Relaxed crystal structures

SnGe3O8 (Immm), relaxed in HSE06:
{"group": "Immm", "cell": {"a": 5.894, "b": 6.32, "c": 6.42}, "sites": [["Sn", "2a", 0, 0, 0], ["Ge", "2b", 0, 0.5, 0.5], ["Ge", "4f", 0.2526, 0.5, 0], ["O", "4i", 0, 0, 0.3147], ["O", "4j", 0.5, 0, 0.3112], ["O", "8n", 0.2666, 0.1994, 0]]}

RbGeIO6 (P312), relaxed in HSE06:
{"group": "P312", "cell": {"a": 5.029, "c": 6.461}, "sites": [["Rb", "1a", 0, 0, 0], ["Ge", "1d", "1/3", "2/3", 0.5], ["I", "1f", "2/3", "1/3", 0.5], ["O", "6l", 0.3854, 0.0035, 0.6643]]}
